Relaxed structures: P6/mmm YSi2(10-11) on Fm-3m HoS(100)

6 cells of YSi2(10-11) on 9 of HoS(100), with [2-1-1-3] along [011]; the film is strained by +4.3% and −0.8% in the plane and −0.9% along its normal. The learned potential PET-MAD placed the film on the substrate, for up to three pairs of terminations. DFT then relaxed up to 6 Å on each side of the interface, with the rest of the substrate held and the rest of the film rigid, and the same atoms of each slab alone.

The interface (45 Ho, 45 S, 60 Si and 30 Y atoms), relaxed in r2SCAN+rVV10:
180
Lattice="-11.5765 0 0 -3.8588 -11.5765 0 0 0 38.4" pbc="T T F"
S -13.506 -9.645 6.628
S -9.648 -9.645 6.628
S -5.789 -9.645 6.628
S -9.648 -5.786 6.628
S -5.789 -5.786 6.628
S -1.93 -5.786 6.628
S -9.648 -1.927 6.628
S -5.789 -1.927 6.628
S -1.93 -1.927 6.628
Ho -11.577 -11.575 6.943
Ho -7.718 -11.575 6.943
Ho -3.859 -11.575 6.943
Ho -11.577 -7.716 6.943
Ho -7.718 -7.716 6.943
Ho -3.859 -7.716 6.943
Ho -11.577 -3.857 6.943
Ho -7.718 -3.857 6.943
Ho -3.859 -3.857 6.943
Ho -13.506 -9.647 9.505
Ho -9.647 -9.647 9.505
Ho -5.788 -9.647 9.505
Ho -9.647 -5.788 9.505
Ho -5.788 -5.788 9.505
Ho -1.93 -5.788 9.505
Ho -9.647 -1.93 9.505
Ho -5.788 -1.93 9.505
Ho -1.929 -1.93 9.505
S -11.577 -7.717 9.577
S -7.719 -7.717 9.577
S -3.86 -7.717 9.577
S -11.577 -3.858 9.577
S -7.719 -3.858 9.577
S -3.86 -3.858 9.577
S -7.718 0.001 9.577
S -3.86 0.001 9.577
S -0.001 0.001 9.577
S -13.506 -9.647 12.295
S -9.647 -9.647 12.295
S -5.788 -9.647 12.295
Ho -11.576 -7.718 12.295
Ho -7.718 -7.718 12.295
Ho -3.859 -7.718 12.295
S -9.647 -5.788 12.295
S -5.788 -5.788 12.295
S -1.929 -5.788 12.295
Ho -11.576 -3.859 12.295
Ho -7.718 -3.859 12.295
Ho -3.859 -3.859 12.295
S -9.647 -1.929 12.295
S -5.788 -1.929 12.295
S -1.929 -1.929 12.295
Ho -7.718 0 12.295
Ho -3.859 0 12.295
Ho 0 0 12.295
Ho -5.801 -9.667 14.974
Ho -13.525 -9.63 15.041
S -7.717 -7.728 15.023
Ho -9.641 -5.799 15.017
Ho -5.808 -5.789 14.986
S -11.575 -3.878 15.019
S -7.711 -3.861 15.04
Ho -9.655 -1.959 14.964
S -3.857 -0.018 15.033
S -11.592 -11.561 15.121
Ho -9.635 -9.647 15.062
S -11.582 -7.722 15.065
S -3.869 -7.71 15.107
Ho -1.929 -5.78 15.07
S -3.868 -3.848 15.117
Ho -5.797 -1.91 15.072
Ho -1.91 -1.937 15.053
S -11.567 -0.009 15.057
S -5.744 -9.736 17.589
S -5.825 -5.732 17.632
S -9.637 -1.96 17.582
S -9.579 -5.834 17.698
S -13.605 -9.544 17.77
Ho -7.634 -7.761 17.768
Ho -11.515 -3.913 17.758
Ho -7.757 -3.84 17.779
S -1.84 -1.946 17.81
Ho -3.821 -0.028 17.79
S -9.618 -9.662 17.867
Ho -11.549 -7.699 17.864
S -1.988 -5.792 17.892
S -5.881 -1.873 17.881
Ho -11.501 -0.012 17.858
Ho -11.708 -11.5 18.128
Ho -4.064 -7.683 18.133
Ho -3.874 -3.782 18.057
Si -6.326 -8.336 20.342
Si -9.611 -0.68 20.375
Si -4.981 -4.604 20.511
Si -10.847 -4.457 20.519
Si -12.019 -8.408 20.555
Si -3.692 -0.617 20.564
Y -9.055 -9.549 20.855
Y -1.923 -5.715 20.886
Si -9.066 -2.994 20.856
Y -6.326 -1.912 20.897
Y -0.75 -1.846 20.935
Si -5.881 -10.626 20.951
Y -14.689 -9.618 21.018
Y -7.698 -5.753 21.026
Si -11.758 -10.786 21.072
Si -4.616 -6.918 21.058
Si -10.456 -6.772 21.089
Si -3.443 -2.972 21.104
Si -10.502 -11.252 23.031
Si -4.767 -11.186 23.018
Si -7.988 -3.467 22.977
Si -2.15 -3.501 23.049
Si -3.426 -7.391 23.053
Si -9.215 -7.346 23.056
Y -6.204 -8.517 23.445
Y -11.97 -8.53 23.48
Y -10.716 -4.66 23.475
Y -4.905 -4.664 23.474
Y -9.426 -0.796 23.45
Y -3.644 -0.805 23.478
Si -9.012 -9.599 23.809
Si -7.736 -5.704 23.849
Si -1.951 -5.732 23.827
Si -6.469 -1.904 23.832
Si -0.652 -1.86 23.825
Si -3.254 -9.623 23.865
Si -13.428 -10.311 25.613
Si -7.639 -10.311 25.613
Si -12.141 -6.452 25.613
Si -6.353 -6.452 25.613
Si -10.855 -2.593 25.613
Si -5.067 -2.593 25.613
Y -10.473 -11.406 26.055
Y -4.685 -11.406 26.055
Y -9.187 -7.548 26.055
Y -3.398 -7.548 26.055
Y -7.9 -3.689 26.055
Y -2.112 -3.689 26.055
Si -12.014 -8.646 26.492
Si -6.226 -8.646 26.492
Si -10.728 -4.787 26.492
Si -4.94 -4.787 26.492
Si -9.442 -0.928 26.492
Si -3.654 -0.928 26.492
Si -10.503 -9.298 28.209
Si -4.715 -9.298 28.209
Si -9.216 -5.439 28.209
Si -3.428 -5.439 28.209
Si -7.93 -1.58 28.209
Si -2.142 -1.58 28.209
Y -13.344 -10.365 28.643
Y -7.556 -10.365 28.643
Y -12.058 -6.506 28.643
Y -6.27 -6.506 28.643
Y -10.772 -2.647 28.643
Y -4.983 -2.647 28.643
Si -10.32 -11.524 29.06
Si -4.532 -11.524 29.06
Si -9.034 -7.665 29.06
Si -3.246 -7.665 29.06
Si -7.748 -3.806 29.06
Si -1.96 -3.806 29.06
Si -13.577 -8.18 31.039
Si -7.789 -8.18 31.039
Si -12.291 -4.321 31.039
Si -6.503 -4.321 31.039
Si -11.005 -0.462 31.039
Si -5.216 -0.462 31.039
Y -10.598 -9.288 31.104
Y -4.81 -9.288 31.104
Y -9.312 -5.429 31.104
Y -3.523 -5.429 31.104
Y -8.025 -1.571 31.104
Y -2.237 -1.571 31.104
Si -13.259 -10.443 31.761
Si -7.471 -10.443 31.761
Si -11.973 -6.585 31.761
Si -6.185 -6.585 31.761
Si -10.687 -2.726 31.761
Si -4.899 -2.726 31.761

The strained slab of P6/mmm YSi2(10-11) alone (60 Si and 30 Y atoms), relaxed in r2SCAN+rVV10:
90
Lattice="-11.5765 0 0 -3.8588 -11.5765 0 0 0 25.6" pbc="T T F"
Si -11.985 -8.374 7.069
Si -6.197 -8.374 7.069
Si -10.699 -4.515 7.069
Si -4.91 -4.515 7.069
Si -9.413 -0.656 7.069
Si -3.624 -0.656 7.069
Y -14.682 -9.536 7.74
Y -8.894 -9.536 7.74
Y -13.396 -5.677 7.74
Y -7.607 -5.677 7.74
Y -12.109 -1.819 7.74
Y -6.321 -1.819 7.74
Si -11.646 -10.659 7.777
Si -5.858 -10.659 7.777
Si -10.36 -6.8 7.777
Si -4.572 -6.8 7.777
Si -9.074 -2.941 7.777
Si -3.286 -2.941 7.777
Si -10.438 -11.179 9.789
Si -4.649 -11.179 9.789
Si -9.151 -7.32 9.789
Si -3.363 -7.32 9.789
Si -7.865 -3.461 9.789
Si -2.077 -3.461 9.789
Y -11.913 -8.484 10.213
Y -6.125 -8.484 10.213
Y -10.627 -4.625 10.213
Y -4.839 -4.625 10.213
Y -9.341 -0.766 10.213
Y -3.552 -0.766 10.213
Si -14.725 -9.561 10.595
Si -8.936 -9.561 10.595
Si -13.438 -5.702 10.595
Si -7.65 -5.702 10.595
Si -12.152 -1.843 10.595
Si -6.364 -1.843 10.595
Si -13.322 -10.246 12.366
Si -7.533 -10.246 12.366
Si -12.035 -6.388 12.366
Si -6.247 -6.388 12.366
Si -10.749 -2.529 12.366
Si -4.961 -2.529 12.366
Y -10.367 -11.342 12.807
Y -4.579 -11.342 12.807
Y -9.081 -7.483 12.807
Y -3.293 -7.483 12.807
Y -7.795 -3.624 12.807
Y -2.006 -3.624 12.807
Si -11.909 -8.581 13.245
Si -6.12 -8.581 13.245
Si -10.622 -4.722 13.245
Si -4.834 -4.722 13.245
Si -9.336 -0.864 13.245
Si -3.548 -0.864 13.245
Si -10.397 -9.234 14.962
Si -4.609 -9.234 14.962
Si -9.111 -5.375 14.962
Si -3.322 -5.375 14.962
Si -7.824 -1.516 14.962
Si -2.036 -1.516 14.962
Y -13.238 -10.3 15.395
Y -7.45 -10.3 15.395
Y -11.952 -6.442 15.395
Y -6.164 -6.442 15.395
Y -10.666 -2.583 15.395
Y -4.878 -2.583 15.395
Si -10.215 -11.459 15.812
Si -4.426 -11.459 15.812
Si -8.928 -7.6 15.812
Si -3.14 -7.6 15.812
Si -7.642 -3.742 15.812
Si -1.854 -3.742 15.812
Si -13.471 -8.115 17.792
Si -7.683 -8.115 17.792
Si -12.185 -4.256 17.792
Si -6.397 -4.256 17.792
Si -10.899 -0.398 17.792
Si -5.11 -0.398 17.792
Y -10.492 -9.224 17.856
Y -4.704 -9.224 17.856
Y -9.206 -5.365 17.856
Y -3.418 -5.365 17.856
Y -7.92 -1.506 17.856
Y -2.131 -1.506 17.856
Si -13.154 -10.379 18.514
Si -7.365 -10.379 18.514
Si -11.867 -6.52 18.514
Si -6.079 -6.52 18.514
Si -10.581 -2.661 18.514
Si -4.793 -2.661 18.514
